Relaxed structures from a DFT study of one added water molecule (whole or as two hydroxyls) in amorphous In2O3

They can include metastable forms and reference structures, such as a clean host or a free molecule. Learned potentials proposed many of the starting structures, and made any amorphous part.

A periodic cell (H2In72O109), relaxed in r2SCAN:
183
Lattice="13.5936 0 0 0 13.5936 0 0 0 13.5936" pbc="T T T"
O 9.817 4.658 0.057
O 3.644 2.837 0.244
In 10.817 8.902 0.192
O 3.464 11.533 0.189
In 7.346 10.135 0.445
O 8.466 11.791 0.391
O 0.12 12.427 0.365
In 11.654 12.991 0.364
O 4.056 8.642 0.602
O 12.781 4.669 0.683
O 1.186 6.696 0.698
In 7.915 4.671 0.933
In 5.634 7.215 0.948
O 9.664 0.35 0.989
O 12.072 1.491 0.977
O 5.702 0.509 1.085
O 11.837 7.2 1.102
In 4.655 4.372 1.334
O 13.537 9.661 1.474
In 2.372 9.787 1.511
O 2.564 0.122 1.625
In 0.457 0.867 1.609
In 11.023 5.367 1.642
In 1.128 4.752 1.738
O 1.302 2.761 1.844
O 7.068 8.576 1.773
In 4.46 12.46 1.781
In 10.211 2.059 2.047
O 8.263 2.871 2.056
O 6.337 5.488 2.132
O 10.263 9.579 2.093
O 6.141 11.101 2.089
In 13.579 7.63 2.297
In 9.182 12.207 2.256
In 3.176 1.959 2.406
O 3.067 5.212 2.441
O 11.305 12.223 2.445
In 6.683 1.624 2.592
O 9.253 6.304 2.559
O 5.013 2.822 2.856
In 12.124 10.283 2.898
O 10.964 3.798 2.965
O 3.474 10.77 2.978
O 4.765 7.459 3.053
O 1.857 8.381 3.136
In 8.79 8.423 3.058
O 0.201 5.778 3.317
In 5.551 9.365 3.269
O 7.963 0.071 3.352
H 9.034 5.861 3.419
O 13.534 0.753 3.557
O 4.847 13.186 3.75
O 8.445 10.902 3.765
In 3.003 6.716 3.971
O 12.634 8.503 4.035
In 6.637 12.114 4.031
O 10.577 1.298 4.12
In 6.225 6.165 4.162
In 12.017 13.161 4.238
O 2.616 2.269 4.37
O 7.16 8.062 4.407
O 13.216 11.248 4.454
In 11.394 3.123 4.847
O 9.869 8.602 4.893
In 0.91 9.173 4.917
In 3.601 11.815 4.865
O 8.202 5.623 5.016
O 5.474 10.551 4.984
O 5.732 4.441 5.217
In 8.949 0.452 5.274
In 0.923 1.515 5.269
In 0.584 5.233 5.282
In 4.072 3.237 5.44
O 13.336 3.33 5.425
O 2.67 4.989 5.362
O 7.522 1.987 5.53
O 10.411 12.432 5.523
In 9.423 10.58 5.611
O 2.077 13.175 5.558
O 4.556 6.99 5.713
O 1.645 7.335 5.739
H 4.709 7.91 5.973
In 11.578 8.06 5.964
O 2.176 10.495 5.959
O 7.263 12.67 6.035
O 12.884 0.145 6.101
In 7.577 3.995 6.106
In 8.409 7.425 6.151
O 4.592 1.392 6.301
In 0.54 11.928 6.261
O 10.351 3.784 6.492
O 12.783 6.261 6.464
O 13.186 9.235 6.695
O 7.931 9.535 6.762
In 6.396 0.843 6.949
In 6.254 10.908 7.001
O 4.405 12.054 6.969
In 3.386 5.859 7.194
O 10.25 6.978 7.212
In 3.123 0.271 7.307
O 9.409 0.646 7.34
O 1.554 1.729 7.307
O 10.576 10.057 7.331
O 4.101 3.95 7.524
In 11.388 13.294 7.506
In 11.444 5.234 7.74
In 0.582 7.608 7.653
O 7.384 6.716 7.836
In 3.193 10.47 7.923
O 13.036 11.84 8.045
O 5.073 9.508 8.053
In 9.764 2.615 8.204
O 7.768 3.585 8.163
O 11.697 1.66 8.429
O 1.652 6.09 8.604
In 8.942 9.696 8.632
O 2.263 12.283 8.645
In 0.178 2.249 8.71
O 1.85 9.078 8.678
In 12.245 9.988 8.67
O 7.566 11.419 8.697
O 13.083 4.216 8.767
O 4.213 6.761 8.836
O 6.84 0.771 8.939
In 5.951 7.794 8.945
O 12.596 7.948 9.046
O 3.992 0.934 9.091
O 10.168 4.512 9.248
In 8.595 13.229 9.203
In 3.899 2.974 9.259
In 8.203 5.442 9.306
O 10.648 12.617 9.381
In 2.631 7.6 9.903
In 0.508 12.387 9.887
O 9.279 1.54 10.045
O 7.477 8.972 9.979
O 2.004 3.167 10.119
O 10.475 9.582 10.085
O 13.462 0.741 10.195
In 7.268 2.346 10.314
In 0.657 4.978 10.309
In 3.611 13.033 10.408
In 11.352 1.07 10.525
O 6.599 6.439 10.497
In 11.335 7.616 10.626
In 6.759 10.891 10.662
O 12.848 10.93 10.742
O 4.745 11.36 10.71
O 5.296 3.242 10.836
O 9.491 6.642 10.838
O 8.053 4.155 11.088
O 8.48 12.057 11.142
In 10.679 11.387 11.205
O 12.142 5.712 11.275
O 1.404 6.686 11.414
O 3.855 8.275 11.383
O 1.952 12.11 11.37
In 10.221 4.553 11.5
O 11.419 2.818 11.682
In 7.878 7.708 11.736
In 6.027 5.001 11.921
O 7.069 1.065 12.016
O 3.582 0.79 12.077
O 10.73 13.372 12.095
In 2.287 2.613 12.214
O 0.82 4.134 12.306
O 12.342 8.386 12.349
O 6.208 9.766 12.389
In 4.032 10.091 12.359
In 13.503 10.315 12.811
In 8.588 13.497 12.765
In 13.221 6.409 12.913
O 0.838 1.342 13.044
In 5.333 1.73 12.996
In 2.796 7.292 12.995
O 8.925 8.968 12.995
In 12.877 2.891 13.122
O 1.8 9.454 13.056
O 7.162 6.385 13.24
O 11.421 10.906 13.184
In 2.061 13.088 13.181
O 4.4 5.86 13.287
O 6.27 3.64 13.573

A periodic cell (H2In72O109), relaxed in HSE06:
183
Lattice="13.5936 0 0 0 13.5936 0 0 0 13.5936" pbc="T T T"
O 9.808 4.696 0.048
O 3.65 2.877 0.215
In 10.833 8.879 0.185
O 3.422 11.534 0.187
O 8.441 11.787 0.449
In 11.667 13.002 0.384
In 7.352 10.124 0.479
O 4.038 8.631 0.606
O 0.117 12.607 0.564
O 12.794 4.638 0.692
O 1.189 6.663 0.658
In 7.902 4.639 0.872
In 5.642 7.228 0.949
O 9.668 0.337 1.005
O 12.053 1.53 0.982
O 5.692 0.46 1.071
O 11.855 7.178 1.082
In 4.661 4.385 1.311
O 13.563 9.651 1.442
In 2.348 9.817 1.502
O 2.591 0.186 1.614
In 0.443 0.909 1.643
In 11.036 5.354 1.627
In 1.144 4.753 1.748
O 7.144 8.544 1.781
In 4.396 12.444 1.807
O 1.332 2.774 1.894
In 10.216 2.061 2.041
O 8.265 2.847 1.992
O 6.367 5.484 2.105
O 10.32 9.552 2.092
O 6.068 11.034 2.128
In 0.013 7.621 2.245
In 9.18 12.227 2.295
In 3.193 1.978 2.437
O 3.087 5.236 2.432
O 11.29 12.218 2.448
In 6.694 1.6 2.511
O 9.354 6.324 2.642
O 5.046 2.81 2.772
In 12.17 10.305 2.849
O 10.948 3.802 2.965
O 3.231 10.951 2.963
O 4.827 7.461 3.07
O 1.876 8.371 3.119
In 8.879 8.397 3.063
O 0.225 5.787 3.307
O 7.93 0.072 3.362
In 5.755 9.287 3.354
H 9.104 5.857 3.471
O 13.504 0.794 3.591
O 8.418 10.902 3.77
O 4.83 13.171 3.765
In 3.034 6.733 3.961
O 12.67 8.492 3.971
In 6.601 12.115 4.029
O 10.555 1.306 4.11
In 6.264 6.123 4.142
In 12.001 13.169 4.233
O 2.654 2.261 4.408
O 7.234 8.023 4.407
O 13.179 11.25 4.445
In 11.423 3.1 4.821
O 9.903 8.642 4.921
In 0.917 9.16 4.894
In 3.557 11.817 4.854
O 5.447 10.53 4.977
O 8.189 5.615 5.059
O 5.724 4.413 5.193
In 8.934 0.457 5.273
In 0.939 1.504 5.274
In 0.621 5.206 5.252
O 13.359 3.318 5.396
O 2.687 5.009 5.365
In 4.06 3.24 5.514
O 10.369 12.45 5.456
O 7.536 1.979 5.591
In 9.415 10.594 5.621
O 2.054 13.176 5.594
O 4.563 6.982 5.707
O 1.649 7.353 5.731
In 11.64 7.912 5.801
H 4.715 7.896 5.973
O 2.119 10.498 5.96
O 7.219 12.664 6.034
O 12.837 0.116 6.116
In 7.544 3.985 6.112
In 8.443 7.428 6.177
In 0.501 11.93 6.236
O 4.587 1.411 6.397
O 12.826 6.197 6.446
O 10.42 3.739 6.487
O 13.099 9.176 6.646
O 7.933 9.544 6.782
O 4.363 12.031 6.941
In 6.401 0.828 6.968
In 6.229 10.909 6.997
O 10.316 6.948 7.116
In 3.388 5.882 7.199
In 3.108 0.248 7.34
O 9.386 0.603 7.348
O 1.526 1.702 7.319
O 10.475 10.37 7.436
In 11.34 13.229 7.507
O 4.085 3.976 7.551
In 0.568 7.616 7.637
In 11.465 5.191 7.716
O 7.435 6.769 7.874
In 3.171 10.464 7.901
O 13.037 11.804 8.036
O 7.792 3.622 8.143
O 5.061 9.524 8.06
In 9.744 2.602 8.185
O 11.648 1.626 8.413
In 0.088 2.201 8.644
O 1.661 6.112 8.576
O 1.85 9.06 8.648
In 12.188 9.966 8.604
In 8.892 9.79 8.672
O 7.497 11.46 8.727
O 2.272 12.256 8.686
O 13.112 4.186 8.769
O 4.221 6.805 8.817
In 5.966 7.814 8.95
O 6.848 0.814 8.953
O 12.588 7.963 9.035
O 3.949 0.912 9.126
O 10.178 4.512 9.22
In 8.577 13.24 9.226
In 3.95 2.948 9.262
In 8.215 5.443 9.308
O 10.645 12.667 9.435
In 2.641 7.616 9.89
In 0.486 12.377 9.87
O 9.27 1.55 10.036
O 7.452 9.009 10.012
O 10.458 9.579 10.088
O 13.426 0.729 10.153
O 2.12 3.233 10.177
In 0.744 4.947 10.258
In 7.29 2.344 10.372
In 11.324 1.051 10.524
O 6.609 6.447 10.492
In 3.567 13.03 10.458
In 11.333 7.604 10.603
In 6.732 10.916 10.704
O 12.853 10.896 10.711
O 5.35 3.264 10.801
O 9.487 6.653 10.806
O 4.732 11.391 10.779
O 8.083 4.166 11.084
In 10.707 11.381 11.203
O 8.474 12.054 11.158
O 12.101 5.71 11.265
O 1.434 6.668 11.38
O 3.833 8.304 11.382
O 1.874 12.179 11.405
In 10.23 4.549 11.479
O 11.389 2.796 11.682
In 7.903 7.706 11.73
In 6.019 5.02 11.905
O 3.576 0.799 12.1
O 7.091 1.07 12.068
O 10.732 13.346 12.123
In 2.289 2.651 12.225
O 0.765 4.155 12.263
O 12.339 8.327 12.332
O 6.206 9.803 12.435
In 4.048 10.09 12.399
In 13.496 10.153 12.685
In 8.592 13.465 12.794
In 13.246 6.309 12.872
O 0.842 1.406 13.041
In 5.314 1.705 13.014
In 2.802 7.297 12.98
O 8.939 8.957 13.005
O 1.795 9.437 13.041
In 12.86 2.882 13.097
O 7.151 6.399 13.224
O 11.503 10.878 13.164
In 2.021 13.123 13.22
O 4.414 5.881 13.284
O 6.261 3.643 13.534

A periodic cell (H2In72O109), relaxed in r2SCAN:
183
Lattice="13.5936 0 0 0 13.5936 0 0 0 13.5936" pbc="T T T"
O 9.833 4.422 0.012
O 3.63 2.824 0.217
In 10.73 8.902 0.202
O 3.428 11.549 0.199
O 0.08 12.397 0.298
O 8.339 11.816 0.438
In 11.612 12.985 0.365
In 7.193 10.175 0.497
O 12.737 4.688 0.688
O 1.127 6.727 0.703
In 5.671 7.237 0.726
O 3.967 8.443 0.893
O 9.621 0.364 0.984
O 12.044 1.475 0.961
In 7.949 4.746 0.991
O 5.639 0.512 1.11
O 11.812 7.199 1.098
In 4.65 4.378 1.243
O 13.417 9.671 1.451
In 2.364 9.835 1.527
O 2.523 0.181 1.604
In 0.427 0.876 1.611
In 10.921 5.362 1.585
In 1.086 4.751 1.655
O 1.259 2.771 1.835
O 6.984 8.53 1.765
In 4.368 12.48 1.834
In 10.161 2.098 2.013
O 8.214 2.914 2.118
O 6.201 5.614 2.056
O 9.114 6.24 2.145
O 10.198 9.53 2.12
O 5.989 11.022 2.164
O 3.05 5.215 2.271
In 13.528 7.663 2.285
In 9.128 12.239 2.272
In 3.146 2.01 2.408
O 11.253 12.212 2.438
In 6.638 1.641 2.598
O 4.986 2.878 2.846
O 11.031 3.783 2.922
In 12.046 10.265 2.921
In 8.852 8.131 2.953
O 3.189 11.005 2.986
O 1.788 8.463 3.112
O 7.895 0.088 3.362
O 0.526 5.879 3.377
In 5.671 9.216 3.38
O 13.49 0.739 3.551
In 2.731 6.638 3.784
O 8.379 10.953 3.77
O 4.812 13.215 3.795
O 4.651 7.429 3.873
O 12.614 8.485 4.044
In 6.572 12.105 4.03
O 10.515 1.295 4.11
In 6.361 6.026 4.079
In 11.957 13.161 4.233
O 7.237 7.966 4.341
O 2.55 2.346 4.366
O 13.155 11.241 4.46
In 11.331 3.125 4.826
O 9.851 8.535 4.859
In 0.899 9.201 4.925
In 3.548 11.829 4.89
O 5.41 10.527 4.99
O 8.171 5.548 5.14
In 8.893 0.435 5.28
In 0.871 1.523 5.255
O 5.652 4.513 5.298
O 13.29 3.34 5.387
O 2.702 5.08 5.389
In 0.589 5.205 5.363
H 4.654 7.556 5.379
In 4.009 3.279 5.467
O 10.364 12.405 5.518
O 7.453 1.96 5.577
In 9.383 10.524 5.555
O 2.026 13.204 5.569
O 1.665 7.391 5.781
In 11.561 8.052 5.969
O 2.136 10.527 6.016
O 7.21 12.653 6.043
O 12.838 0.144 6.094
In 7.473 3.947 6.186
In 8.413 7.38 6.161
O 4.535 1.429 6.295
In 0.49 11.936 6.258
O 4.698 7.407 6.385
O 10.373 3.75 6.524
O 12.791 6.268 6.483
O 13.153 9.259 6.694
O 7.885 9.502 6.732
H 4.713 8.293 6.858
In 6.304 0.782 6.954
In 6.221 10.889 6.995
O 4.39 12.082 7
O 10.262 6.952 7.23
In 3.06 0.321 7.298
O 9.391 0.628 7.339
O 1.506 1.78 7.291
In 3.345 5.918 7.276
O 10.514 10.015 7.307
O 4.046 3.995 7.546
In 11.353 13.272 7.499
In 11.453 5.207 7.739
In 0.589 7.671 7.662
O 7.439 6.769 7.914
O 5.016 9.431 7.991
In 3.178 10.531 7.983
O 13.01 11.839 8.06
In 9.761 2.584 8.215
O 7.742 3.549 8.221
O 11.691 1.62 8.453
O 1.616 6.132 8.634
In 8.875 9.662 8.619
In 0.159 2.231 8.747
O 1.87 9.107 8.735
In 12.172 10.006 8.652
O 7.517 11.381 8.7
O 2.224 12.347 8.657
O 13.093 4.21 8.766
O 6.806 0.724 8.935
O 4.197 6.677 9.019
In 5.929 7.745 9.003
O 3.974 0.992 9.056
O 12.607 7.993 9.054
In 8.565 13.194 9.188
In 3.872 3.024 9.283
O 10.173 4.478 9.252
In 8.226 5.418 9.311
O 10.611 12.565 9.369
In 0.499 12.335 9.921
O 9.262 1.499 10.046
In 2.604 7.611 9.973
O 7.415 8.982 10.034
O 1.967 3.171 10.134
O 10.419 9.56 10.07
O 13.472 0.694 10.213
In 7.251 2.311 10.29
In 0.621 4.986 10.345
In 3.599 13.088 10.36
In 11.345 1.015 10.526
O 6.641 6.413 10.51
O 4.663 11.338 10.465
In 11.344 7.608 10.604
In 6.698 10.901 10.692
O 5.287 3.212 10.84
O 9.531 6.605 10.845
O 12.811 10.924 10.781
O 8.053 4.113 11.071
O 8.438 12.045 11.143
In 10.625 11.359 11.211
O 12.16 5.702 11.261
O 2.026 12.014 11.377
In 10.226 4.483 11.491
O 1.38 6.696 11.459
O 3.804 8.351 11.464
O 11.492 2.796 11.606
In 7.95 7.678 11.707
In 6.069 4.946 11.894
O 7.025 1.035 12.002
O 3.553 0.777 12.059
O 10.686 13.352 12.095
In 2.259 2.604 12.216
In 3.8 10.279 12.183
O 0.82 4.136 12.359
O 12.266 8.397 12.355
O 5.984 9.991 12.459
In 8.546 13.479 12.767
In 13.168 6.446 12.925
In 13.434 10.319 12.871
O 0.812 1.328 13.038
In 5.319 1.719 13.001
O 8.815 9.019 13.007
In 12.849 2.893 13.132
In 2.774 7.315 13.056
O 1.776 9.475 13.095
O 4.415 5.86 13.168
O 7.214 6.352 13.18
O 11.326 10.902 13.197
In 2.025 13.092 13.169
O 6.293 3.638 13.591

A periodic cell (H2In72O109), relaxed in HSE06:
183
Lattice="13.5936 0 0 0 13.5936 0 0 0 13.5936" pbc="T T T"
O 3.635 2.86 0.195
O 3.483 11.551 0.194
In 10.839 8.926 0.251
O 0.086 12.393 0.323
In 11.621 12.976 0.366
In 7.32 10.12 0.533
O 8.293 11.857 0.463
O 12.759 4.638 0.692
O 1.116 6.702 0.673
In 5.692 7.241 0.717
O 4.024 8.502 0.775
O 9.631 0.366 0.983
O 12.056 1.459 0.966
In 7.947 4.747 0.979
O 5.64 0.52 1.092
O 11.798 7.112 1.064
In 4.63 4.406 1.235
O 13.026 9.578 1.352
In 2.503 9.836 1.529
O 2.543 0.193 1.596
In 0.442 0.902 1.619
In 10.921 5.304 1.561
In 1.092 4.753 1.675
O 6.998 8.504 1.787
In 4.407 12.489 1.833
O 1.297 2.779 1.875
In 10.172 2.077 2.022
O 8.235 2.905 2.069
O 6.188 5.627 2.062
O 10.109 9.487 2.132
O 9.123 6.161 2.181
In 13.495 7.675 2.225
O 6.013 11.002 2.182
O 3.048 5.269 2.287
In 9.094 12.29 2.283
In 3.17 2.004 2.419
O 11.208 12.203 2.45
In 6.654 1.662 2.531
O 5.002 2.877 2.78
O 11.034 3.753 2.92
In 8.855 8.038 2.958
O 1.727 8.515 3.029
In 11.92 10.239 2.961
O 3.189 11.053 2.98
O 7.868 0.129 3.375
O 0.526 5.902 3.362
In 5.746 9.22 3.423
O 13.509 0.691 3.551
In 2.695 6.688 3.803
O 8.38 11.028 3.805
O 4.804 13.21 3.795
O 4.627 7.471 3.88
O 12.573 8.454 4.006
O 10.511 1.289 4.114
In 6.306 6.023 4.087
In 6.562 12.129 4.05
In 11.94 13.156 4.221
O 2.581 2.324 4.383
O 7.241 7.939 4.35
O 13.115 11.203 4.448
In 11.35 3.107 4.818
O 9.836 8.536 4.862
In 0.832 9.223 4.868
In 3.542 11.838 4.882
O 5.422 10.539 4.998
In 0.886 1.5 5.244
O 8.096 5.553 5.171
In 8.883 0.438 5.29
O 13.316 3.32 5.325
O 5.601 4.496 5.291
In 0.588 5.19 5.33
H 4.602 7.577 5.405
In 3.966 3.27 5.543
O 2.681 5.092 5.455
O 10.353 12.414 5.518
O 7.47 1.975 5.63
In 9.375 10.524 5.559
O 2.021 13.192 5.591
O 1.613 7.428 5.67
In 11.56 7.986 5.912
O 2.088 10.526 5.963
O 12.822 0.126 6.077
O 7.176 12.679 6.061
In 7.407 3.958 6.202
In 8.409 7.38 6.172
In 0.463 11.936 6.227
O 4.519 1.426 6.365
O 4.631 7.415 6.401
O 10.442 3.733 6.522
O 12.809 6.231 6.471
O 13.106 9.214 6.655
O 7.878 9.519 6.74
H 4.686 8.283 6.891
In 6.31 0.808 6.97
In 6.21 10.896 7.007
O 4.354 12.045 6.977
O 10.276 6.911 7.167
In 3.047 0.282 7.332
O 9.393 0.633 7.336
O 1.488 1.74 7.291
In 3.37 5.877 7.338
O 10.483 10.059 7.313
In 11.346 13.277 7.493
O 4.072 3.971 7.605
In 0.583 7.655 7.609
In 11.471 5.191 7.736
O 7.449 6.797 7.932
In 3.134 10.497 7.9
O 5.005 9.443 8.006
O 13.009 11.817 8.039
In 9.754 2.597 8.194
O 7.765 3.594 8.209
O 11.679 1.625 8.436
O 1.625 6.145 8.6
In 8.872 9.707 8.621
In 12.16 9.987 8.605
In 0.14 2.22 8.725
O 1.866 9.069 8.663
O 7.507 11.405 8.714
O 2.24 12.288 8.677
O 13.118 4.199 8.773
O 6.825 0.771 8.94
O 4.206 6.717 9.041
In 5.947 7.764 9.023
O 12.607 7.993 9.03
O 3.946 0.934 9.095
O 10.184 4.487 9.237
In 8.564 13.216 9.184
In 3.901 2.959 9.319
In 8.244 5.441 9.314
O 10.607 12.598 9.362
In 0.491 12.341 9.908
O 9.268 1.518 10.023
In 2.583 7.629 9.953
O 7.441 8.997 10.033
O 10.435 9.586 10.048
O 13.449 0.696 10.177
O 2.014 3.176 10.151
In 7.283 2.325 10.323
In 0.649 4.968 10.338
In 3.593 13.047 10.417
In 11.336 1.033 10.513
O 6.663 6.44 10.527
In 11.365 7.633 10.604
In 6.761 10.901 10.732
O 4.757 11.394 10.68
O 5.326 3.22 10.839
O 9.547 6.633 10.815
O 12.826 10.934 10.779
O 8.071 4.138 11.057
O 8.463 12.064 11.144
O 12.159 5.71 11.248
In 10.665 11.384 11.183
O 1.399 6.676 11.429
O 1.971 12.096 11.386
In 10.243 4.503 11.472
O 3.727 8.384 11.467
O 11.479 2.799 11.608
In 7.989 7.697 11.723
In 6.089 4.966 11.891
O 7.063 1.075 12.04
O 3.562 0.792 12.077
O 10.698 13.379 12.092
In 2.256 2.601 12.223
O 0.797 4.111 12.321
O 12.288 8.385 12.341
In 4.001 10.203 12.317
O 6.134 9.85 12.481
In 8.57 13.484 12.764
In 13.151 6.412 12.916
In 13.426 10.339 12.877
In 5.317 1.738 12.994
In 2.75 7.314 13.041
O 8.903 8.976 13.046
O 0.818 1.337 13.063
In 12.844 2.873 13.115
O 4.418 5.893 13.174
O 7.226 6.364 13.18
O 1.722 9.481 13.22
O 11.309 10.939 13.157
In 2.03 13.087 13.19
O 6.285 3.67 13.584
O 9.822 4.45 13.571
